Relaxed point defects in Ag2CdSiSe2S2 (C2)

Each is one defect in a periodic cell, named by the atoms that it adds and removes. Nearby atoms may have rearranged, and its site needn't be the most stable one. Unless it was free, the lattice is the bulk crystal's, which may come from another functional.

P in place of one S atom (Ag12Cd6PS11Se12Si6, charge +1), loosely relaxed in r2SCAN:
48
Lattice="4.0881 -8.5126 5.1777 4.0881 8.5126 5.1777 -4.8849 0 10.2661" pbc="T T T"
Ag 1.488 -2.533 3.323
Ag 2.055 2.345 3.764
Se -0.474 -1.044 4.297
Se 1.909 -3.924 5.621
Se 2.086 1.459 6.178
Ag 0.073 -0.304 6.866
S 4.55 -1.745 7.067
S -1.957 1.227 7.131
S 4.581 4.068 7.134
P 4.234 -6.577 7.366
Si 2.823 -2.937 7.427
Si 2.708 -8.227 7.834
Si 2.918 2.899 7.767
S 1.298 -1.844 8.439
S 1.229 4.034 8.429
Ag 5.53 -0.183 8.763
Se 3.654 -4.741 8.858
Ag -1.095 -2.719 8.897
Ag -0.92 2.719 8.87
Se 3.694 1.592 9.481
Se -2.91 -0.984 9.664
Cd 1.696 0.051 10.249
Cd 1.505 -5.766 10.327
Cd 1.754 5.727 10.351
Se -0.322 -4.05 11.093
Se 6.288 -1.058 11.204
Se -0.268 1.628 11.198
Ag 4.289 2.802 11.769
Ag -2.654 0.556 11.88
S 2.175 -1.66 12.129
Ag 4.455 -2.546 12.366
S 2.201 4.134 12.352
Si 0.446 -2.735 12.804
Si 0.416 -8.395 12.943
Si 0.521 2.947 12.914
S -1.189 -1.435 13.267
S -1.146 4.137 13.541
S 4.964 1.2 13.56
Ag 3.029 -0.389 14.1
Se 1.185 -4.035 14.529
Se 1.224 1.568 14.612
Cd -0.904 -5.507 15.262
Cd -0.788 -0.014 15.405
Cd -0.722 5.774 15.525
Se 3.814 -1.309 16.466
Ag 1.805 -3.041 16.927
Ag 1.822 2.756 16.886
S 2.764 1.227 18.636

P in place of one S atom (Ag32Cd16PS31Se32Si16, charge -1), relaxed in r2SCAN:
128
Lattice="4.8849 11.3502 -10.2661 -4.8849 11.3502 10.2661 15.5036 0 -5.0439" pbc="T T T"
S 17.448 12.581 -12.134
Ag 15.372 11.242 -11.652
Se 13.408 12.977 -11.071
Cd 17.915 8.564 -10.172
Cd 11.416 11.424 -10.223
Cd 17.953 14.24 -10.233
Se 9.42 12.945 -9.361
Se 15.931 10.125 -9.308
Se 15.965 15.803 -9.335
Ag 13.945 8.42 -8.702
Ag 7.343 11.224 -8.711
Ag 13.969 14.12 -8.715
S 11.877 9.776 -8.264
P 5.462 12.63 -8.255
S 11.88 15.459 -8.263
Si 10.203 8.592 -7.657
Si 3.715 11.491 -7.702
Si 10.192 14.284 -7.669
Si 16.724 11.45 -7.614
Si 16.72 17.121 -7.617
S 8.525 9.755 -7.067
S 8.519 15.458 -7.053
S 15.052 6.943 -7.013
S 15.037 12.615 -7.009
S 15.048 18.297 -7.005
Ag 6.381 8.484 -6.582
Ag 6.387 14.099 -6.604
Ag 12.95 5.61 -6.544
Ag 12.93 11.283 -6.54
Ag 12.947 16.962 -6.542
Se 4.378 10.107 -5.956
Se 4.418 15.864 -5.968
Se 10.974 7.293 -5.933
Se 10.952 12.978 -5.941
Se 10.966 18.657 -5.937
Cd 8.975 5.737 -5.087
Cd 8.927 11.433 -5.132
Cd 15.503 14.253 -5.054
Cd 8.98 17.085 -5.097
Cd 15.495 19.987 -5.045
Se 6.981 7.299 -4.255
Se 13.524 4.492 -4.213
Se 13.518 10.138 -4.205
Se 6.969 13.002 -4.24
Se 13.51 15.805 -4.205
Se 6.984 18.643 -4.247
Se 13.486 21.475 -4.171
Ag 4.992 11.277 -3.66
Ag 11.567 2.789 -3.559
Ag 4.991 5.605 -3.614
Ag 11.501 8.462 -3.586
Ag 11.512 14.115 -3.589
Ag 4.991 16.955 -3.604
Ag 11.52 19.786 -3.564
S 2.902 6.945 -3.168
S 9.408 9.8 -3.152
S 2.892 12.627 -3.178
S 2.899 18.292 -3.173
S 9.436 4.105 -3.125
S 9.429 15.46 -3.121
S 9.428 21.129 -3.133
Si 1.229 5.762 -2.562
Si 7.754 2.934 -2.523
Si 14.268 5.788 -2.483
Si 7.745 8.611 -2.533
Si 7.753 14.278 -2.513
Si 14.284 17.122 -2.487
Si 7.751 19.957 -2.531
S 6.061 4.089 -1.921
S 12.583 6.966 -1.888
S 6.065 9.783 -1.931
S 12.606 12.622 -1.888
S 6.071 15.452 -1.909
S 12.592 18.267 -1.877
S 6.075 21.13 -1.925
Ag 3.96 14.114 -1.451
Ag 3.983 19.782 -1.454
Ag 3.943 2.757 -1.407
Ag 10.495 5.611 -1.395
Ag 3.965 8.441 -1.441
Ag 10.494 11.288 -1.43
Ag 10.489 16.947 -1.398
Se 1.953 4.444 -0.85
Se 2.009 21.479 -0.902
Se 8.513 7.311 -0.805
Se 1.989 10.146 -0.844
Se 8.525 12.981 -0.789
Se 1.991 15.818 -0.847
Se 8.519 18.655 -0.806
Cd 6.525 5.735 0.036
Cd 0.005 8.571 -0.002
Cd 6.531 11.409 0.04
Cd 6.531 17.089 0.041
Cd 0.032 2.796 0.127
Se 4.531 7.291 0.892
Se 11.073 10.128 0.89
Se 4.542 12.973 0.887
Se 11.071 15.815 0.93
Se 4.542 18.635 0.887
Ag 2.529 5.571 1.492
Ag 2.55 11.278 1.514
Ag 2.53 16.954 1.519
Ag 9.084 8.45 1.559
Ag 9.082 14.125 1.563
S 0.461 6.956 1.964
S 6.991 9.792 2.015
S 0.464 12.626 1.96
S 6.99 15.46 2.006
S 0.45 18.305 1.952
Si 5.314 8.607 2.604
Si -1.217 11.449 2.559
Si 11.835 11.44 2.62
Si 5.314 14.281 2.611
S 3.634 9.778 3.212
S 10.171 12.613 3.222
S 3.63 15.452 3.209
Ag 1.527 8.45 3.687
Ag 1.524 14.119 3.693
Ag 8.097 11.267 3.765
Se -0.449 10.149 4.285
Se 6.095 12.985 4.334
Se -0.45 15.818 4.284
Cd -2.438 8.57 5.123
Cd -2.442 14.256 5.13
Cd 4.106 11.422 5.172
Se 2.106 12.968 6.023
Ag 0.105 11.288 6.649
S -1.979 12.626 7.082

P in place of one S atom (Ag32Cd16PS31Se32Si16, atomic moments summing to 0.6 μB), relaxed in r2SCAN:
128
Lattice="4.8849 11.3502 -10.2661 -4.8849 11.3502 10.2661 15.5036 0 -5.0439" pbc="T T T"
Si 19.099 11.42 -12.757
S 17.4 12.575 -12.15
Ag 15.32 11.214 -11.676
Se 13.412 12.989 -11.077
Cd 11.45 11.383 -10.262
Cd 17.911 8.543 -10.178
Cd 17.944 14.21 -10.213
Se 9.492 12.97 -9.395
Se 15.989 15.819 -9.356
Se 15.931 10.114 -9.335
Ag 13.924 8.41 -8.735
Ag 13.984 14.137 -8.721
Ag 7.358 11.545 -8.592
P 5.27 12.682 -8.392
S 11.877 9.788 -8.265
S 11.901 15.473 -8.258
Si 10.188 8.617 -7.678
Si 10.234 14.277 -7.666
Si 16.728 5.763 -7.638
Si 16.714 11.431 -7.629
S 8.516 9.814 -7.106
S 8.539 15.436 -7.073
S 15.055 6.949 -7.041
S 15.033 12.606 -7.031
S 15.082 18.31 -7.032
Ag 6.505 13.937 -6.765
Ag 12.905 5.703 -6.646
Ag 6.401 8.538 -6.596
Ag 12.935 11.277 -6.522
Ag 12.975 16.998 -6.543
Se 4.487 15.678 -6.098
Se 4.369 10.128 -5.975
Se 10.949 18.635 -5.953
Se 10.934 7.332 -5.932
Se 10.976 12.98 -5.927
Cd 15.417 2.894 -5.092
Cd 8.963 5.723 -5.122
Cd 15.506 8.557 -5.058
Cd 8.983 11.395 -5.103
Cd 15.495 14.232 -5.069
Cd 8.964 17.074 -5.098
Se 13.451 4.542 -4.286
Se 6.986 7.315 -4.29
Se 6.989 12.966 -4.292
Se 6.941 18.595 -4.258
Se 13.509 10.104 -4.201
Se 13.519 15.808 -4.22
Se 13.465 21.431 -4.208
Ag 4.929 16.833 -3.753
Ag 11.557 2.802 -3.576
Ag 5.011 5.622 -3.641
Ag 4.989 11.3 -3.649
Ag 11.533 14.132 -3.565
Ag 11.462 19.769 -3.576
Ag 11.529 8.406 -3.523
S 2.911 6.939 -3.177
S 2.891 12.614 -3.18
S 9.378 21.109 -3.159
S 9.427 4.105 -3.149
S 9.442 9.776 -3.13
S 9.429 15.443 -3.142
S 2.961 18.278 -3.136
Si 7.75 8.603 -2.551
Si 7.747 14.259 -2.558
Si 1.247 17.113 -2.576
Si 7.702 19.93 -2.553
Si 7.75 2.928 -2.542
Si 14.29 5.737 -2.526
Si 14.275 11.429 -2.492
Si 14.282 17.109 -2.488
S 6.071 9.78 -1.957
S 6.063 15.436 -1.975
S 6.067 4.1 -1.943
S 12.583 12.585 -1.888
S 12.596 18.279 -1.901
S 6.028 21.102 -1.935
S 12.644 6.909 -1.835
Ag 3.965 8.463 -1.454
Ag 3.963 14.121 -1.452
Ag 3.954 2.8 -1.428
Ag 10.49 5.623 -1.434
Ag 10.477 16.979 -1.436
Ag 3.818 19.905 -1.404
Ag 10.499 11.227 -1.345
Se 1.941 4.446 -0.87
Se 1.981 10.14 -0.854
Se 8.516 7.302 -0.821
Se 8.511 12.951 -0.839
Se 1.984 15.807 -0.845
Se 8.486 18.638 -0.829
Se 1.931 21.614 -0.722
Cd 6.534 5.723 0.022
Cd 6.52 11.396 0.024
Cd 6.489 17.071 -0.004
Cd -0.002 19.909 0.019
Cd 13.047 14.227 0.068
Se 4.54 7.28 0.864
Se 4.532 12.956 0.871
Se 11.076 15.823 0.891
Se 4.531 18.666 0.864
Se 11.113 10.079 0.97
Ag 2.562 5.564 1.478
Ag 9.044 8.44 1.539
Ag 2.529 11.274 1.519
Ag 9.054 14.17 1.464
Ag 2.55 16.98 1.505
S 0.472 6.916 1.942
S 0.443 12.615 1.949
S 6.976 9.783 2.007
S 6.963 15.465 1.973
S 0.462 18.298 1.981
Si 5.301 8.59 2.589
Si 5.296 14.274 2.589
Si 11.813 11.465 2.661
S 3.613 9.75 3.192
S 10.104 12.63 3.153
S 3.61 15.441 3.185
Ag 1.509 8.41 3.686
Ag 1.513 14.108 3.687
Ag 8.049 11.276 3.757
Se -0.429 10.148 4.281
Se 6.066 12.988 4.322
Se -0.467 15.803 4.281
Cd 4.076 11.41 5.136
Cd -2.374 8.557 5.157
Se 2.087 12.955 6.019
Ag 0.068 11.288 6.661
S -2.002 12.632 7.109

N in place of one S atom (Ag12Cd6NS11Se12Si6, charge +1), relaxed in r2SCAN:
48
Lattice="4.0881 -8.5126 5.1777 4.0881 8.5126 5.1777 -4.8849 0 10.2661" pbc="T T T"
N 0.207 1.256 1.926
Ag 1.432 2.636 3.068
Ag 1.647 -2.885 3.657
Se -0.309 -1.112 4.249
Cd 4 0.015 5.129
Cd 4.046 5.707 5.253
Cd 3.998 -5.81 5.367
Se 2.068 -4.077 6.017
Se 2.085 1.705 5.954
Ag 0.233 -0.08 6.67
S 4.56 -1.583 7.107
S -1.929 1.213 7.161
S 4.582 4.083 7.192
Si 3.058 -8.253 7.697
Si 2.897 -2.782 7.714
Si 2.883 2.895 7.746
S 1.203 -1.662 8.393
S 1.222 4.115 8.375
Ag -0.922 2.852 8.811
Ag -0.986 -2.922 8.896
Ag 5.574 -0.152 8.908
Se 3.763 -4.152 9.388
Se 3.625 1.621 9.523
Se -2.903 -1.171 9.57
Cd 1.765 5.839 10.255
Cd 1.728 -5.648 10.354
Cd 1.699 -0.038 10.351
Se -0.336 1.59 11.136
Se -0.267 -4.09 11.176
Se 6.232 -1.165 11.27
Ag -2.71 0.619 11.576
Ag 4.251 -3.02 11.748
Ag 4.132 2.78 11.948
S 2.192 -1.639 12.33
S 2.03 4.141 12.303
Si 0.438 -8.423 12.932
Si 0.421 -2.73 12.911
Si 0.385 2.908 12.914
S -1.245 -1.469 13.302
S 5.359 1.284 13.548
S -1.37 4.019 13.523
Ag 3.219 -0.015 14.011
Se 1.081 -4.117 14.635
Se 1.165 1.605 14.628
Se 3.798 -1.225 16.366
Ag 1.812 -2.958 16.902
Ag 1.807 2.766 16.972
S 2.817 1.22 18.688

N in place of one S atom (Ag12Cd6NS11Se12Si6, atomic moments summing to 0.8 μB), loosely relaxed in r2SCAN:
48
Lattice="4.0881 -8.5126 5.1777 4.0881 8.5126 5.1777 -4.8849 0 10.2661" pbc="T T T"
N 0.189 1.256 1.935
Ag 1.436 2.618 3.126
Ag 1.636 -2.865 3.662
Se -0.336 -1.123 4.242
Cd 4.014 0.033 5.128
Cd 4.057 5.708 5.238
Cd 4.013 -5.818 5.395
Se 2.086 -4.057 6.012
Se 2.09 1.708 5.956
Ag 0.235 -0.089 6.641
S 4.552 -1.568 7.112
S -1.931 1.219 7.145
S 4.582 4.087 7.19
Si 3.039 -8.253 7.687
Si 2.891 -2.767 7.72
Si 2.88 2.91 7.742
S 1.199 -1.641 8.391
S 1.215 4.108 8.38
Ag -0.923 2.821 8.834
Ag -0.994 -2.912 8.902
Ag 5.599 -0.142 8.901
Se 3.75 -4.136 9.388
Se 3.618 1.609 9.495
Se -2.908 -1.154 9.561
Cd 1.72 -5.647 10.341
Cd 1.749 5.83 10.262
Cd 1.687 -0.028 10.364
Se -0.268 -4.086 11.173
Se -0.333 1.582 11.164
Se 6.234 -1.177 11.255
Ag -2.713 0.582 11.613
Ag 4.255 -3.013 11.747
Ag 4.153 2.779 11.88
S 2.181 -1.648 12.334
S 2.045 4.141 12.296
Si 0.439 -8.413 12.926
Si 0.423 -2.75 12.922
Si 0.397 2.921 12.909
S -1.234 -1.481 13.318
S 5.341 1.291 13.535
S -1.343 4.028 13.53
Ag 3.229 -0.054 14.013
Se 1.087 -4.128 14.646
Se 1.182 1.602 14.61
Se 3.788 -1.232 16.382
Ag 1.791 -2.961 16.919
Ag 1.804 2.755 16.944
S 2.83 1.247 18.687

N in place of one S atom (Ag32Cd16NS31Se32Si16, charge -1), relaxed in r2SCAN:
128
Lattice="4.8849 11.3502 -10.2661 -4.8849 11.3502 10.2661 15.5036 0 -5.0439" pbc="T T T"
S 17.556 12.627 -12.185
Ag 15.445 11.332 -11.691
Se 13.41 12.971 -11.071
Cd 11.415 11.4 -10.231
Se 16.001 10.151 -9.358
Se 15.997 15.792 -9.351
Se 9.39 12.899 -9.345
Ag 14.006 8.5 -8.71
Ag 13.951 14.172 -8.73
Ag 7.091 11.506 -8.556
S 11.893 9.792 -8.253
N 5.144 12.552 -8.309
S 11.84 15.46 -8.246
Si 3.873 11.607 -7.798
Si 10.192 8.632 -7.669
Si 10.166 14.254 -7.666
Si 16.71 5.725 -7.586
S 8.505 9.83 -7.136
S 15.031 6.931 -7.032
S 15.048 12.627 -7.043
Ag 6.337 13.891 -6.985
S 8.45 15.378 -7.048
S 15.061 18.292 -7.023
Ag 6.413 8.519 -6.587
Ag 12.912 5.624 -6.478
Ag 12.937 11.324 -6.528
Ag 12.933 17.003 -6.541
Se 4.462 10.21 -6.007
Se 4.511 15.769 -6.036
Se 10.946 7.333 -5.929
Se 10.952 12.986 -5.919
Se 10.94 18.652 -5.915
Cd 2.524 8.604 -5.16
Cd 2.492 14.228 -5.183
Cd 8.971 5.733 -5.109
Cd 15.51 8.551 -5.066
Cd 8.923 11.415 -5.124
Cd 15.499 14.237 -5.066
Cd 8.951 17.04 -5.114
Se 6.979 7.301 -4.267
Se 6.978 13.057 -4.326
Se 13.579 4.436 -4.213
Se 13.526 10.132 -4.219
Se 13.529 15.82 -4.214
Se 6.983 18.626 -4.233
Se 13.576 21.519 -4.199
Ag 5.054 11.339 -3.658
Ag 4.964 16.899 -3.671
Ag 4.98 5.64 -3.593
Ag 11.525 14.156 -3.576
Ag 11.582 19.861 -3.587
Ag 11.536 2.837 -3.532
Ag 11.518 8.479 -3.549
S 2.87 6.937 -3.152
S 2.92 12.637 -3.165
S 2.921 18.299 -3.155
S 9.423 4.127 -3.121
S 9.407 9.801 -3.138
S 9.437 15.477 -3.101
S 9.452 21.14 -3.117
Si 1.24 11.458 -2.583
Si 1.235 17.114 -2.582
Si 7.755 2.925 -2.529
Si 7.738 8.606 -2.539
Si 14.283 11.442 -2.495
Si 7.754 14.274 -2.548
Si 7.769 19.956 -2.535
S 6.057 4.081 -1.933
S 12.623 6.934 -1.888
S 6.051 9.774 -1.939
S 12.598 12.611 -1.899
S 6.087 15.464 -1.926
S 12.627 18.305 -1.89
S 6.077 21.116 -1.931
Ag 3.936 2.798 -1.361
Ag 10.497 5.635 -1.388
Ag 3.951 8.432 -1.424
Ag 10.489 11.282 -1.393
Ag 3.977 14.151 -1.441
Ag 10.524 16.994 -1.379
Ag 3.903 19.868 -1.413
Se 1.89 4.388 -0.807
Se 8.51 7.317 -0.801
Se 1.983 10.154 -0.845
Se 8.513 12.981 -0.807
Se 1.982 15.823 -0.84
Se 8.54 18.675 -0.794
Se 1.993 21.573 -0.778
Cd 6.531 5.719 0.023
Cd 6.538 11.393 0.031
Cd 6.567 17.081 0.041
Cd 0.007 19.942 -0.016
Cd 0.034 2.608 0.293
Se 4.542 7.269 0.899
Se 11.098 10.124 0.929
Se 4.56 12.973 0.886
Se 11.074 15.793 0.928
Se 4.579 18.653 0.873
Ag 2.544 5.562 1.495
Ag 2.551 11.304 1.511
Ag 2.573 16.995 1.513
Ag 9.082 8.47 1.567
Ag 9.074 14.11 1.576
S 0.472 6.962 1.971
S 6.99 9.784 2.018
S 0.456 12.634 1.964
S 7.002 15.469 2.021
S 0.476 18.309 1.961
Si -1.198 5.752 2.551
Si 5.314 8.595 2.608
Si 5.331 14.275 2.614
Si -1.2 17.127 2.553
S 3.64 9.783 3.202
S 3.638 15.448 3.194
S 10.187 12.632 3.261
Ag 1.532 8.463 3.714
Ag 8.083 11.282 3.745
Ag 1.52 14.145 3.706
Se -0.455 10.151 4.282
Se 6.109 12.996 4.347
Se -0.456 15.827 4.293
Cd -2.429 8.555 5.122
Cd -2.436 14.233 5.119
Cd 4.136 11.407 5.172
Se 2.12 12.955 6.016
Ag 0.105 11.285 6.655
S -1.974 12.633 7.108
Si -3.654 11.446 7.704

Ga in place of one Si atom (Ag12Cd6GaS12Se12Si5, charge +1, atomic moments summing to 1.5 μB), relaxed in r2SCAN:
48
Lattice="4.0881 -8.5126 5.1777 4.0881 8.5126 5.1777 -4.8849 0 10.2661" pbc="T T T"
S 0.594 1.329 1.931
Ag 1.526 -2.908 3.708
Ag 1.492 2.745 3.725
Se -0.402 -1.261 4.392
Cd 4.06 0.084 5.189
Se 2.127 -4.081 6.014
Se 2.075 1.65 6.057
Ag 0.083 -0.063 6.682
S 4.546 -1.591 7.129
S -1.992 1.286 7.086
S 4.557 4.146 7.132
Ga 2.872 -8.418 7.733
Si 2.869 -2.749 7.742
Si 2.869 2.982 7.744
S 1.187 -1.596 8.357
S 1.181 4.145 8.355
Ag -0.926 -2.928 8.822
Ag 5.636 -0.052 8.812
Ag -0.86 2.736 8.785
Se -2.871 -1.201 9.422
Se 3.662 1.662 9.444
Se 3.609 -4.077 9.472
Cd 1.549 -5.614 10.281
Cd 1.68 0.081 10.289
Cd 1.671 5.756 10.356
Se 6.148 -1.27 11.085
Se -0.332 1.607 11.144
Se -0.396 -4.046 11.181
Ag 4.211 -2.904 11.784
Ag -2.309 -0.098 11.801
Ag 4.228 2.763 11.783
S 2.112 -1.578 12.25
S 2.109 4.085 12.282
Si 0.428 -8.412 12.877
Si 0.43 -2.746 12.874
Si 0.424 2.923 12.876
S -1.256 -1.585 13.501
S 5.148 1.319 13.546
S -1.269 4.072 13.47
Ag 3.155 -0.1 13.967
Se 1.257 -4.034 14.576
Se 1.188 1.614 14.611
Cd -0.814 5.746 15.384
Cd -0.693 -5.606 15.459
Se 3.729 -1.206 16.34
Ag 1.769 -2.924 16.943
Ag 1.708 2.734 16.98
S 2.843 1.279 18.672

Ga in place of one Si atom (Ag12Cd6GaS12Se12Si5, atomic moments summing to 0.8 μB), relaxed in r2SCAN:
48
Lattice="4.0881 -8.5126 5.1777 4.0881 8.5126 5.1777 -4.8849 0 10.2661" pbc="T T T"
S 0.589 1.313 1.937
Ag 1.508 -2.936 3.717
Ag 1.505 2.743 3.718
Se -0.401 -1.266 4.396
Cd 4.044 0.087 5.18
Se 2.124 -4.064 6.037
Se 2.068 1.648 6.06
Ag 0.074 -0.065 6.686
S 4.547 -1.574 7.121
S -1.998 1.3 7.076
S 4.554 4.141 7.113
Ga 2.873 -8.43 7.733
Si 2.869 -2.729 7.742
Si 2.868 2.983 7.745
S 1.186 -1.58 8.365
S 1.181 4.138 8.374
Ag -0.914 -2.931 8.83
Ag 5.645 -0.06 8.81
Ag -0.871 2.716 8.797
Se -2.869 -1.193 9.412
Se 3.672 1.658 9.437
Se 3.615 -4.057 9.455
Cd 1.558 -5.604 10.249
Cd 1.695 0.086 10.296
Cd 1.666 5.766 10.363
Se 6.149 -1.274 11.085
Se -0.39 -4.048 11.187
Se -0.321 1.605 11.153
Ag 4.226 -2.927 11.777
Ag -2.3 -0.106 11.798
Ag 4.216 2.753 11.788
S 2.114 -1.589 12.245
S 2.109 4.093 12.283
Si 0.427 -8.401 12.877
Si 0.429 -2.735 12.875
Si 0.425 2.933 12.874
S -1.26 -1.597 13.507
S 5.153 1.301 13.544
S -1.266 4.082 13.468
Ag 3.143 -0.108 13.971
Se 1.252 -4.04 14.569
Se 1.177 1.614 14.604
Cd -0.808 5.759 15.377
Cd -0.702 -5.6 15.49
Se 3.728 -1.199 16.349
Ag 1.757 -2.926 16.933
Ag 1.718 2.72 16.965
S 2.848 1.295 18.678

Ga in place of one Si atom (Ag32Cd16GaS32Se32Si15, charge -1), relaxed in r2SCAN:
128
Lattice="4.8849 11.3502 -10.2661 -4.8849 11.3502 10.2661 15.5036 0 -5.0439" pbc="T T T"
S 17.369 12.68 -12.13
Ag 15.401 11.233 -11.666
Se 13.405 12.972 -11.079
Cd 11.421 11.415 -10.232
Cd 17.899 14.223 -10.228
Se 9.438 12.961 -9.373
Se 15.969 10.108 -9.318
Se 15.955 15.806 -9.329
Ag 13.96 8.435 -8.696
Ag 7.419 11.233 -8.749
Ag 13.97 14.097 -8.713
S 11.881 9.78 -8.263
S 5.469 12.689 -8.324
S 11.896 15.46 -8.255
Si 10.207 8.593 -7.666
Ga 3.669 11.45 -7.703
Si 10.212 14.279 -7.664
Si 16.725 17.113 -7.618
S 8.522 9.753 -7.068
S 8.542 15.464 -7.062
S 15.05 6.931 -7.012
S 15.041 12.6 -7.008
S 15.056 18.29 -7.014
Ag 6.395 8.453 -6.602
Ag 6.426 14.154 -6.567
Ag 12.958 5.585 -6.524
Ag 12.935 11.282 -6.526
Ag 12.952 16.98 -6.525
Se 4.409 15.815 -5.973
Se 10.977 7.294 -5.94
Se 4.477 10.089 -5.892
Se 10.949 12.967 -5.931
Se 10.954 18.658 -5.936
Cd 8.974 5.741 -5.101
Cd 2.49 8.593 -5.144
Cd 8.936 11.408 -5.115
Cd 15.506 14.244 -5.06
Cd 8.976 17.088 -5.095
Cd 15.461 19.944 -5.053
Se 13.476 21.426 -4.285
Se 13.546 4.448 -4.208
Se 6.996 7.298 -4.247
Se 13.523 10.119 -4.201
Se 6.966 12.972 -4.238
Se 13.515 15.788 -4.205
Se 6.974 18.631 -4.243
Ag 11.498 2.803 -3.582
Ag 4.977 5.629 -3.622
Ag 11.498 8.442 -3.574
Ag 4.955 11.271 -3.599
Ag 11.503 14.11 -3.568
Ag 4.967 16.937 -3.614
Ag 11.54 19.803 -3.548
S 2.894 6.953 -3.174
S 2.882 12.633 -3.167
S 2.899 18.296 -3.175
S 9.41 4.126 -3.13
S 9.428 9.793 -3.133
S 9.434 15.465 -3.118
S 9.431 21.112 -3.122
Si 1.23 5.763 -2.572
Si 1.226 11.434 -2.571
Si 7.746 2.928 -2.527
Si 7.763 8.597 -2.52
Si 7.757 14.276 -2.526
Si 7.749 19.942 -2.526
S 6.058 4.099 -1.936
S 12.603 6.942 -1.897
S 6.09 9.775 -1.915
S 12.608 12.608 -1.883
S 6.075 15.45 -1.924
S 12.614 18.269 -1.868
S 6.07 21.116 -1.924
Ag 3.975 8.46 -1.463
Ag 3.969 14.121 -1.459
Ag 3.959 2.755 -1.432
Ag 10.518 5.594 -1.405
Ag 10.497 11.286 -1.403
Ag 10.514 16.959 -1.393
Ag 3.968 19.784 -1.444
Se 1.997 4.472 -0.851
Se 1.983 21.471 -0.865
Se 8.535 7.301 -0.791
Se 1.989 10.14 -0.834
Se 8.526 12.987 -0.793
Se 1.991 15.815 -0.846
Se 8.522 18.648 -0.797
Cd 0.054 2.872 0.032
Cd 6.533 5.729 0.036
Cd 0.011 8.559 -0.006
Cd 6.533 11.415 0.036
Cd 6.532 17.082 0.035
Cd 13.055 8.559 0.075
Se 4.533 7.289 0.873
Se 11.076 10.125 0.918
Se 4.538 12.971 0.879
Se 11.074 15.796 0.935
Se 4.54 18.63 0.885
Ag 2.525 5.597 1.526
Ag 2.541 11.28 1.528
Ag 2.521 16.949 1.53
Ag 9.064 8.452 1.585
Ag 9.065 14.113 1.589
S 0.448 18.284 1.944
S 0.463 6.957 1.975
S 6.975 9.783 1.992
S 0.457 12.622 1.964
S 6.988 15.462 2.003
Si -1.215 5.759 2.56
Si 5.307 8.595 2.597
Si -1.217 11.434 2.56
Si 5.313 14.273 2.603
Si -1.218 17.105 2.558
S 3.637 9.78 3.212
S 10.184 12.617 3.248
S 3.632 15.448 3.202
Ag 1.538 8.453 3.697
Ag 8.087 11.266 3.717
Ag 1.532 14.118 3.697
Se -0.459 10.136 4.288
Se 6.103 12.98 4.32
Se -0.452 15.804 4.29
Cd -2.44 14.243 5.132
Cd 4.13 11.408 5.187
Se 2.118 12.952 6.016
Ag 0.106 11.278 6.653
S -1.974 12.613 7.088
Si -3.658 11.432 7.689

Na in place of one Cd atom (Ag12Cd5NaS12Se12Si6, charge +1), loosely relaxed in r2SCAN:
48
Lattice="4.0881 -8.5126 5.1777 4.0881 8.5126 5.1777 -4.8849 0 10.2661" pbc="T T T"
S 0.527 1.227 2.38
Si -1.145 0.06 2.79
Ag 1.487 -2.794 3.72
Ag 1.618 2.954 3.84
Se -0.511 -1.312 4.511
Na 4.048 -6.523 5.18
Se 2.964 -3.905 5.686
Se 2.111 1.623 6.046
Ag 0.067 0.05 6.73
S -2.07 1.358 7.016
S 4.744 -1.306 7.25
S 4.502 4.152 7.22
Si 3.147 -2.589 7.701
Si 2.855 2.914 7.768
S 1.286 -1.662 8.179
S 1.114 4.023 8.329
Ag -0.902 -2.839 8.745
Ag -0.622 2.265 8.743
Ag 5.849 -0.034 9.131
Se -2.963 -1.209 9.25
Se 3.634 1.531 9.438
Se 3.705 -3.915 9.468
Cd 1.656 -5.415 10.305
Cd 1.649 -0.089 10.311
Cd 1.658 5.534 10.307
Se -0.393 -3.92 11.15
Se -0.333 1.533 11.182
Se 6.26 -1.22 11.383
Ag -2.558 0.001 11.496
Ag 4.181 -2.843 11.881
Ag 3.915 2.265 11.877
S 2.184 4.023 12.29
S 2.01 -1.655 12.452
Si 0.152 -2.592 12.918
Si 0.441 2.92 12.851
S -1.443 -1.304 13.357
S -1.21 4.158 13.388
S 5.363 1.354 13.605
Ag 3.215 0.064 13.904
Se 1.179 1.637 14.581
Se 0.319 -3.919 14.931
Cd -0.796 0.11 15.439
Cd -0.796 5.705 15.437
Se 3.826 -1.315 16.105
Ag 1.691 2.963 16.793
Ag 1.816 -2.793 16.863
Si 4.442 0.059 17.832
S 2.755 1.207 18.235
